Relaxed structures from a DFT study of the etch step (*Cl)2(*N)AlCl → the surface without it + AlCl3(g) (AlCl3 leaving; once the site has reacted with 3 Cl2) on bare AlN(10-10)

They can include metastable forms and reference structures, such as a clean host or a free molecule. Learned potentials proposed many of the starting structures, and made any amorphous part.

A slab (Al48Cl2N48), relaxed in r2SCAN+rVV10 with the first 48 atoms held:
98
Lattice="10.556 0 0 -4.6852 8.7729 0 0 0 25" pbc="T T F"
N 8.3 0.931 6.001
N 0.482 2.393 6
N 3.22 3.856 6
N 5.958 5.318 6
N -1.861 6.78 6
N 0.877 8.242 6
Al 1.306 0.851 6.201
Al 4.044 2.313 6.201
Al 6.782 3.775 6.202
Al -1.037 5.237 6.201
Al 1.701 6.699 6.201
Al 4.439 8.161 6.201
Al 6.656 0.716 6.763
N 3.024 0.928 6.84
Al -1.162 2.178 6.763
N 5.762 2.39 6.84
Al 1.576 3.64 6.763
N -2.057 3.853 6.84
Al 4.313 5.102 6.763
N 0.681 5.315 6.84
Al -3.505 6.564 6.763
N 3.419 6.777 6.84
Al -0.767 8.026 6.763
N -4.399 8.239 6.84
N 6.92 0.221 8.64
N -0.898 1.683 8.64
N 1.84 3.146 8.64
N 4.577 4.608 8.64
N -3.241 6.07 8.64
N -0.503 7.532 8.64
Al -0.009 0.019 8.68
Al 2.728 1.482 8.68
Al 5.466 2.944 8.681
Al -2.352 4.406 8.681
Al 0.386 5.868 8.68
Al 3.124 7.33 8.68
Al 5.277 0.003 9.512
N 1.644 0.218 9.535
Al 8.015 1.465 9.512
N 4.381 1.68 9.535
Al 0.197 2.927 9.512
N 7.119 3.143 9.536
Al 2.934 4.389 9.512
N -0.699 4.605 9.535
Al 5.673 5.851 9.512
N 2.039 6.067 9.535
Al -2.146 7.314 9.512
N 4.777 7.529 9.535
Al 1.364 0.741 11.33
N 8.292 0.949 11.324
Al 4.109 2.196 11.338
N 0.471 2.414 11.32
Al 6.839 3.663 11.347
N 3.209 3.872 11.324
Al -0.977 5.125 11.343
N 5.951 5.344 11.331
Al 1.761 6.589 11.347
N -1.87 6.796 11.315
Al 4.499 8.042 11.338
N 0.859 8.262 11.33
Al 6.634 0.747 12.183
N 3.006 0.934 12.209
Al -1.186 2.231 12.177
N 5.745 2.413 12.218
Al 1.544 3.689 12.177
N 8.478 3.887 12.213
Al 4.299 5.138 12.183
N 0.664 5.351 12.213
Al -3.494 6.587 12.209
N 3.409 6.804 12.217
Al -0.792 8.03 12.208
N -4.394 8.257 12.209
N 6.93 0.193 14.026
Al 2.816 1.505 13.999
N 9.666 1.647 13.99
N 1.866 3.118 13.989
N 4.595 4.584 14.027
N -3.207 6.085 14.04
N -0.535 7.513 14.04
Al 5.793 8.732 13.999
Al 5.491 2.909 14.099
Al -2.319 4.379 14.102
Al 0.39 5.826 14.101
Al 3.138 7.29 14.098
Al 5.212 0.09 14.679
Al 7.953 1.585 14.653
Al 0.168 2.982 14.734
Al 2.869 4.507 14.653
Al 5.636 5.954 14.68
N 1.627 0.249 14.831
N 7.133 3.128 14.849
N -0.661 4.535 14.826
N 2.042 6.047 14.849
N 4.397 1.648 14.854
N 4.794 7.498 14.854
Al -2.133 7.29 14.993
Cl 1.171 1.103 16.331
Cl -1.955 6.957 17.083

A slab (Al48Cl4N48), relaxed in r2SCAN+rVV10 with the first 48 atoms held:
100
Lattice="10.556 0 0 -4.6852 8.7729 0 0 0 25" pbc="T T F"
N 8.3 0.931 6.001
N 0.482 2.393 6
N 3.22 3.856 6
N 5.958 5.318 6
N -1.861 6.78 6
N 0.877 8.242 6
Al 1.306 0.851 6.201
Al 4.044 2.313 6.201
Al 6.782 3.775 6.202
Al -1.037 5.237 6.201
Al 1.701 6.699 6.201
Al 4.439 8.161 6.201
Al 6.656 0.716 6.763
N 3.024 0.928 6.84
Al -1.162 2.178 6.763
N 5.762 2.39 6.84
Al 1.576 3.64 6.763
N -2.057 3.853 6.84
Al 4.313 5.102 6.763
N 0.681 5.315 6.84
Al -3.505 6.564 6.763
N 3.419 6.777 6.84
Al -0.767 8.026 6.763
N -4.399 8.239 6.84
N 6.92 0.221 8.64
N -0.898 1.683 8.64
N 1.84 3.146 8.64
N 4.577 4.608 8.64
N -3.241 6.07 8.64
N -0.503 7.532 8.64
Al -0.009 0.019 8.68
Al 2.728 1.482 8.68
Al 5.466 2.944 8.681
Al -2.352 4.406 8.681
Al 0.386 5.868 8.68
Al 3.124 7.33 8.68
Al 5.277 0.003 9.512
N 1.644 0.218 9.535
Al 8.015 1.465 9.512
N 4.381 1.68 9.535
Al 0.197 2.927 9.512
N 7.119 3.143 9.536
Al 2.934 4.389 9.512
N -0.699 4.605 9.535
Al 5.673 5.851 9.512
N 2.039 6.067 9.535
Al -2.146 7.314 9.512
N 4.777 7.529 9.535
Al 1.366 0.741 11.323
N 8.282 0.951 11.324
Al 4.117 2.197 11.338
N 0.466 2.414 11.322
Al 6.839 3.657 11.341
N 3.207 3.876 11.328
Al -0.981 5.139 11.333
N 5.958 5.34 11.32
Al 1.765 6.593 11.347
N -1.861 6.808 11.322
Al 4.484 8.045 11.335
N 0.856 8.254 11.328
Al 6.62 0.733 12.217
N 3.005 0.93 12.189
Al 9.368 2.21 12.182
N 5.755 2.416 12.207
Al 1.546 3.682 12.178
N -2.056 3.888 12.227
Al 4.305 5.142 12.188
N 0.645 5.346 12.234
Al -3.501 6.598 12.183
N 3.408 6.801 12.218
Al -0.773 8.043 12.249
N -4.403 8.263 12.197
N 6.907 0.187 14.013
Al 2.846 1.49 13.969
N 9.65 1.639 14.006
N 1.862 3.099 13.975
Al 8.135 4.365 14.038
N 4.63 4.584 14.014
N -3.212 6.078 13.997
Al 5.778 8.718 13.984
Al 5.495 2.89 14.09
Al 0.461 5.927 14.061
Al 3.125 7.297 14.122
N -0.523 7.536 14.095
Al 7.927 1.534 14.697
Al 2.919 4.447 14.65
Al 5.642 5.958 14.696
N 1.625 0.245 14.794
N 4.382 1.684 14.823
Al 0.243 2.837 14.772
N -0.645 4.514 14.765
N 2.081 5.976 14.823
N 7.146 3.112 14.858
N 4.794 7.496 14.853
Al 5.252 0.104 14.994
Al -2.16 7.302 14.96
Cl 1.189 1.084 16.299
Cl -0.448 4.196 16.537
Cl -2.381 6.761 17.01
Cl 1.132 8.44 17.019

A slab (Al48Cl4N48), relaxed in r2SCAN+rVV10 with the first 48 atoms held:
100
Lattice="10.556 0 0 -4.6852 8.7729 0 0 0 25" pbc="T T F"
N 8.3 0.931 6.001
N 0.482 2.393 6
N 3.22 3.856 6
N 5.958 5.318 6
N -1.861 6.78 6
N 0.877 8.242 6
Al 1.306 0.851 6.201
Al 4.044 2.313 6.201
Al 6.782 3.775 6.202
Al -1.037 5.237 6.201
Al 1.701 6.699 6.201
Al 4.439 8.161 6.201
Al 6.656 0.716 6.763
N 3.024 0.928 6.84
Al -1.162 2.178 6.763
N 5.762 2.39 6.84
Al 1.576 3.64 6.763
N -2.057 3.853 6.84
Al 4.313 5.102 6.763
N 0.681 5.315 6.84
Al -3.505 6.564 6.763
N 3.419 6.777 6.84
Al -0.767 8.026 6.763
N -4.399 8.239 6.84
N 6.92 0.221 8.64
N -0.898 1.683 8.64
N 1.84 3.146 8.64
N 4.577 4.608 8.64
N -3.241 6.07 8.64
N -0.503 7.532 8.64
Al -0.009 0.019 8.68
Al 2.728 1.482 8.68
Al 5.466 2.944 8.681
Al -2.352 4.406 8.681
Al 0.386 5.868 8.68
Al 3.124 7.33 8.68
Al 5.277 0.003 9.512
N 1.644 0.218 9.535
Al 8.015 1.465 9.512
N 4.381 1.68 9.535
Al 0.197 2.927 9.512
N 7.119 3.143 9.536
Al 2.934 4.389 9.512
N -0.699 4.605 9.535
Al 5.673 5.851 9.512
N 2.039 6.067 9.535
Al -2.146 7.314 9.512
N 4.777 7.529 9.535
Al 1.363 0.743 11.32
N 8.27 0.946 11.342
Al 4.118 2.206 11.342
N 0.47 2.416 11.32
Al 6.836 3.659 11.343
N 3.224 3.888 11.342
Al -0.983 5.137 11.327
N 5.958 5.341 11.325
Al 1.767 6.589 11.343
N -1.871 6.798 11.291
Al 4.486 8.04 11.341
N 0.857 8.254 11.324
Al 6.603 0.729 12.236
N 3 0.944 12.192
Al 9.372 2.21 12.176
N 5.751 2.419 12.226
Al 1.561 3.675 12.176
N -2.053 3.883 12.219
Al 4.331 5.153 12.236
N 0.654 5.329 12.219
Al -3.497 6.599 12.193
N 3.401 6.801 12.226
Al -0.801 8.039 12.192
N -4.399 8.267 12.192
Al 2.84 1.49 13.983
N 9.668 1.638 13.994
N 1.871 3.111 13.994
Al 8.122 4.381 14.02
Al 0.452 5.922 14.02
N -3.182 6.101 13.971
N -0.561 7.5 13.97
Al 5.792 8.704 13.983
N 6.862 0.163 14.09
Al 5.496 2.909 14.118
N 4.658 4.623 14.09
Al 3.136 7.286 14.118
Al 7.944 1.526 14.668
Al 2.923 4.483 14.668
N 1.642 0.221 14.84
N 4.389 1.673 14.84
Al 0.235 2.854 14.762
N 7.166 3.098 14.849
N -0.655 4.522 14.762
N 2.05 6.003 14.849
N 4.778 7.519 14.84
Al 5.127 0.038 14.892
Al 5.727 5.996 14.892
Al -2.127 7.278 15.039
Cl 1.181 1.085 16.327
Cl -0.508 4.246 16.546
Cl 7.049 6.252 16.818
Cl -0.509 7.853 16.818

A slab (Al48Cl6N48), relaxed in r2SCAN+rVV10 with the first 48 atoms held:
102
Lattice="10.556 0 0 -4.6852 8.7729 0 0 0 25" pbc="T T F"
N 8.3 0.931 6.001
N 0.482 2.393 6
N 3.22 3.856 6
N 5.958 5.318 6
N -1.861 6.78 6
N 0.877 8.242 6
Al 1.306 0.851 6.201
Al 4.044 2.313 6.201
Al 6.782 3.775 6.202
Al -1.037 5.237 6.201
Al 1.701 6.699 6.201
Al 4.439 8.161 6.201
Al 6.656 0.716 6.763
N 3.024 0.928 6.84
Al -1.162 2.178 6.763
N 5.762 2.39 6.84
Al 1.576 3.64 6.763
N -2.057 3.853 6.84
Al 4.313 5.102 6.763
N 0.681 5.315 6.84
Al -3.505 6.564 6.763
N 3.419 6.777 6.84
Al -0.767 8.026 6.763
N -4.399 8.239 6.84
N 6.92 0.221 8.64
N -0.898 1.683 8.64
N 1.84 3.146 8.64
N 4.577 4.608 8.64
N -3.241 6.07 8.64
N -0.503 7.532 8.64
Al -0.009 0.019 8.68
Al 2.728 1.482 8.68
Al 5.466 2.944 8.681
Al -2.352 4.406 8.681
Al 0.386 5.868 8.68
Al 3.124 7.33 8.68
Al 5.277 0.003 9.512
N 1.644 0.218 9.535
Al 8.015 1.465 9.512
N 4.381 1.68 9.535
Al 0.197 2.927 9.512
N 7.119 3.143 9.536
Al 2.934 4.389 9.512
N -0.699 4.605 9.535
Al 5.673 5.851 9.512
N 2.039 6.067 9.535
Al -2.146 7.314 9.512
N 4.777 7.529 9.535
Al 1.361 0.741 11.323
N 8.292 0.955 11.311
Al 4.103 2.214 11.322
N 0.466 2.417 11.34
Al 6.842 3.667 11.338
N 3.204 3.879 11.33
Al -0.989 5.138 11.336
N 5.963 5.343 11.332
Al 1.763 6.589 11.334
N -1.87 6.81 11.336
Al 4.493 8.041 11.334
N 0.855 8.251 11.3
Al 6.632 0.729 12.171
N 3.023 0.939 12.215
Al 9.352 2.209 12.214
N 5.734 2.405 12.197
Al 1.553 3.687 12.197
N -2.063 3.897 12.231
Al 4.313 5.146 12.218
N 0.644 5.345 12.236
N 3.402 6.79 12.184
Al -0.757 8.038 12.222
N -4.391 8.264 12.191
Al -3.507 6.587 12.253
N 6.891 0.165 13.91
Al 2.751 1.481 13.954
N 9.627 1.628 14.027
Al 5.563 2.973 14.006
N 1.866 3.112 14.024
N 4.619 4.591 14.013
Al 0.467 5.916 14.049
Al 5.759 8.705 13.97
Al 8.12 4.365 14.059
N -3.201 6.094 14.091
Al 3.143 7.278 14.053
N -0.474 7.576 14.061
N 1.612 0.231 14.818
Al 7.897 1.432 14.816
Al 0.209 2.834 14.78
N 7.163 3.055 14.804
N -0.652 4.523 14.768
Al 2.943 4.469 14.768
N 2.067 6.012 14.849
N 4.764 7.507 14.789
N 4.395 1.664 14.865
Al 5.629 5.937 14.982
Al -2.102 7.319 14.977
Al 0.705 8.751 14.98
Cl 1.076 1.011 16.325
Cl 4.029 2.564 16.362
Cl -0.516 4.188 16.543
Cl 6.657 0.372 16.804
Cl 5.89 5.41 17.045
Cl -1.414 7.336 17.009

A slab (Al48Cl6N48), relaxed in r2SCAN+rVV10 with the first 48 atoms held:
102
Lattice="10.556 0 0 -4.6852 8.7729 0 0 0 25" pbc="T T F"
N 8.3 0.931 6.001
N 0.482 2.393 6
N 3.22 3.856 6
N 5.958 5.318 6
N -1.861 6.78 6
N 0.877 8.242 6
Al 1.306 0.851 6.201
Al 4.044 2.313 6.201
Al 6.782 3.775 6.202
Al -1.037 5.237 6.201
Al 1.701 6.699 6.201
Al 4.439 8.161 6.201
Al 6.656 0.716 6.763
N 3.024 0.928 6.84
Al -1.162 2.178 6.763
N 5.762 2.39 6.84
Al 1.576 3.64 6.763
N -2.057 3.853 6.84
Al 4.313 5.102 6.763
N 0.681 5.315 6.84
Al -3.505 6.564 6.763
N 3.419 6.777 6.84
Al -0.767 8.026 6.763
N -4.399 8.239 6.84
N 6.92 0.221 8.64
N -0.898 1.683 8.64
N 1.84 3.146 8.64
N 4.577 4.608 8.64
N -3.241 6.07 8.64
N -0.503 7.532 8.64
Al -0.009 0.019 8.68
Al 2.728 1.482 8.68
Al 5.466 2.944 8.681
Al -2.352 4.406 8.681
Al 0.386 5.868 8.68
Al 3.124 7.33 8.68
Al 5.277 0.003 9.512
N 1.644 0.218 9.535
Al 8.015 1.465 9.512
N 4.381 1.68 9.535
Al 0.197 2.927 9.512
N 7.119 3.143 9.536
Al 2.934 4.389 9.512
N -0.699 4.605 9.535
Al 5.673 5.851 9.512
N 2.039 6.067 9.535
Al -2.146 7.314 9.512
N 4.777 7.529 9.535
Al 1.365 0.736 11.328
N 8.273 0.942 11.331
Al 4.105 2.205 11.34
N 0.483 2.412 11.313
Al 6.844 3.672 11.342
N 3.224 3.884 11.332
Al -0.988 5.138 11.332
N 5.944 5.338 11.305
Al 1.758 6.59 11.346
N -1.872 6.802 11.295
N 0.859 8.261 11.305
Al 4.501 8.042 11.35
Al 6.619 0.709 12.218
N 3.002 0.945 12.241
Al 9.378 2.204 12.154
N 5.742 2.401 12.238
Al 1.57 3.676 12.171
N -2.049 3.874 12.225
Al 4.319 5.155 12.221
N 0.653 5.322 12.227
Al -3.496 6.59 12.223
N 3.399 6.81 12.232
Al -0.792 8.026 12.216
N -4.388 8.278 12.229
N -0.86 1.619 13.949
N 7.253 6.046 13.935
N -0.465 7.596 13.945
Al 2.752 1.399 14.023
Al 5.574 2.995 14.034
N 1.889 3.075 13.988
Al 8.115 4.459 14.04
Al 0.4 5.974 14.024
Al 5.827 8.665 14.048
N 6.906 0.197 14.086
N 4.6 4.597 14.066
Al 3.138 7.277 14.119
Al 7.994 1.55 14.647
Al 0.203 2.907 14.674
Al 2.887 4.474 14.718
N -0.659 4.545 14.781
Al 5.694 5.977 14.82
N 4.419 1.691 14.887
N 7.186 3.103 14.853
N 2.025 6.012 14.85
N 4.76 7.515 14.89
Al 0.558 8.702 14.88
N 1.59 0.324 15.251
Cl 0.803 1.562 16.425
Cl 4.027 2.508 16.419
Cl -0.615 4.516 16.575
Al -2.455 7.847 16.593
Cl 6.876 5.996 16.927
Cl -0.14 7.956 16.93
Cl -2.738 8.548 18.601

A slab (Al47Cl3N48), relaxed in r2SCAN+rVV10 with the first 48 atoms held:
98
Lattice="10.556 0 0 -4.6852 8.7729 0 0 0 25" pbc="T T F"
N 8.3 0.931 6.001
N 0.482 2.393 6
N 3.22 3.856 6
N 5.958 5.318 6
N -1.861 6.78 6
N 0.877 8.242 6
Al 1.306 0.851 6.201
Al 4.044 2.313 6.201
Al 6.782 3.775 6.202
Al -1.037 5.237 6.201
Al 1.701 6.699 6.201
Al 4.439 8.161 6.201
Al 6.656 0.716 6.763
N 3.024 0.928 6.84
Al -1.162 2.178 6.763
N 5.762 2.39 6.84
Al 1.576 3.64 6.763
N -2.057 3.853 6.84
Al 4.313 5.102 6.763
N 0.681 5.315 6.84
Al -3.505 6.564 6.763
N 3.419 6.777 6.84
Al -0.767 8.026 6.763
N -4.399 8.239 6.84
N 6.92 0.221 8.64
N -0.898 1.683 8.64
N 1.84 3.146 8.64
N 4.577 4.608 8.64
N -3.241 6.07 8.64
N -0.503 7.532 8.64
Al -0.009 0.019 8.68
Al 2.728 1.482 8.68
Al 5.466 2.944 8.681
Al -2.352 4.406 8.681
Al 0.386 5.868 8.68
Al 3.124 7.33 8.68
Al 5.277 0.003 9.512
N 1.644 0.218 9.535
Al 8.015 1.465 9.512
N 4.381 1.68 9.535
Al 0.197 2.927 9.512
N 7.119 3.143 9.536
Al 2.934 4.389 9.512
N -0.699 4.605 9.535
Al 5.673 5.851 9.512
N 2.039 6.067 9.535
Al -2.146 7.314 9.512
N 4.777 7.529 9.535
Al 1.366 0.726 11.338
N 8.288 0.946 11.319
Al 4.104 2.2 11.339
N 0.481 2.403 11.314
Al 6.848 3.681 11.345
N 3.217 3.876 11.323
Al -0.99 5.134 11.337
N 5.944 5.342 11.306
Al 1.751 6.593 11.347
N -1.877 6.799 11.303
N 0.858 8.269 11.307
Al 4.511 8.041 11.351
Al 6.637 0.733 12.176
N 3.01 0.951 12.242
Al -1.174 2.206 12.167
N 5.741 2.415 12.246
Al 1.557 3.674 12.16
N -2.05 3.87 12.233
Al 4.309 5.146 12.182
N 0.654 5.319 12.223
N 3.401 6.802 12.229
Al -0.8 8.02 12.23
N -4.393 8.271 12.244
Al -3.492 6.585 12.251
N -0.459 7.534 13.945
N 6.956 0.218 14.02
Al 2.712 1.436 14.018
N 9.66 1.65 13.966
N 1.88 3.14 13.981
Al 0.378 5.939 14.036
N 7.233 5.98 13.955
Al 5.564 3.011 14.055
Al 8.129 4.431 14.066
N 4.556 4.59 14.058
Al 3.142 7.307 14.103
Al 5.845 8.71 14.079
Al 2.829 4.561 14.628
Al 7.978 1.582 14.651
Al 0.227 2.863 14.744
Al 5.634 5.993 14.683
Al 0.589 8.722 14.654
N 4.441 1.636 14.787
N -0.654 4.514 14.842
N 7.153 3.115 14.907
N 2.001 6.088 14.873
N 4.759 7.521 14.901
N 1.524 0.447 15.036
Cl 0.978 1.453 16.404
Cl 4.585 1.362 16.556
Cl -0.821 4.86 16.582

A slab (Al47Cl3N48), relaxed in r2SCAN+rVV10 with the first 48 atoms held:
98
Lattice="10.556 0 0 -4.6852 8.7729 0 0 0 25" pbc="T T F"
N 8.3 0.931 6.001
N 0.482 2.393 6
N 3.22 3.856 6
N 5.958 5.318 6
N -1.861 6.78 6
N 0.877 8.242 6
Al 1.306 0.851 6.201
Al 4.044 2.313 6.201
Al 6.782 3.775 6.202
Al -1.037 5.237 6.201
Al 1.701 6.699 6.201
Al 4.439 8.161 6.201
Al 6.656 0.716 6.763
N 3.024 0.928 6.84
Al -1.162 2.178 6.763
N 5.762 2.39 6.84
Al 1.576 3.64 6.763
N -2.057 3.853 6.84
Al 4.313 5.102 6.763
N 0.681 5.315 6.84
Al -3.505 6.564 6.763
N 3.419 6.777 6.84
Al -0.767 8.026 6.763
N -4.399 8.239 6.84
N 6.92 0.221 8.64
N -0.898 1.683 8.64
N 1.84 3.146 8.64
N 4.577 4.608 8.64
N -3.241 6.07 8.64
N -0.503 7.532 8.64
Al -0.009 0.019 8.68
Al 2.728 1.482 8.68
Al 5.466 2.944 8.681
Al -2.352 4.406 8.681
Al 0.386 5.868 8.68
Al 3.124 7.33 8.68
Al 5.277 0.003 9.512
N 1.644 0.218 9.535
Al 8.015 1.465 9.512
N 4.381 1.68 9.535
Al 0.197 2.927 9.512
N 7.119 3.143 9.536
Al 2.934 4.389 9.512
N -0.699 4.605 9.535
Al 5.673 5.851 9.512
N 2.039 6.067 9.535
Al -2.146 7.314 9.512
N 4.777 7.529 9.535
Al 1.367 0.728 11.339
N 8.289 0.945 11.318
Al 4.102 2.2 11.338
N 0.486 2.408 11.315
Al 6.848 3.681 11.342
N 3.215 3.876 11.323
Al -0.988 5.136 11.338
N 5.941 5.341 11.306
Al 1.75 6.592 11.347
N -1.875 6.8 11.306
N 0.856 8.266 11.308
Al 4.511 8.04 11.351
Al 6.638 0.729 12.171
N 3.011 0.95 12.249
Al -1.173 2.209 12.161
N 5.744 2.408 12.236
Al 1.56 3.679 12.172
N -2.051 3.872 12.228
Al 4.302 5.147 12.185
N 0.653 5.325 12.23
Al -3.494 6.585 12.248
N 3.397 6.807 12.229
Al -0.799 8.021 12.233
N -4.393 8.27 12.238
N 6.946 0.222 14.029
Al 2.71 1.442 14.024
N 9.661 1.651 13.952
Al 5.563 3.01 14.032
N 1.882 3.141 13.992
N 4.558 4.589 14.043
Al 0.392 5.945 14.046
N 7.236 5.985 13.954
N -0.443 7.557 13.959
Al 8.129 4.434 14.06
Al 3.136 7.297 14.106
Al 5.844 8.708 14.07
Al 7.984 1.587 14.641
Al 0.224 2.863 14.742
Al 2.85 4.535 14.687
Al 5.634 5.99 14.677
Al 0.581 8.762 14.668
N -0.654 4.521 14.837
N 4.426 1.673 14.867
N 7.152 3.115 14.89
N 2.013 6.071 14.885
N 4.756 7.519 14.892
N 1.513 0.449 15.038
Cl 0.895 1.423 16.401
Cl 4.143 2.331 16.488
Cl -0.828 4.855 16.581
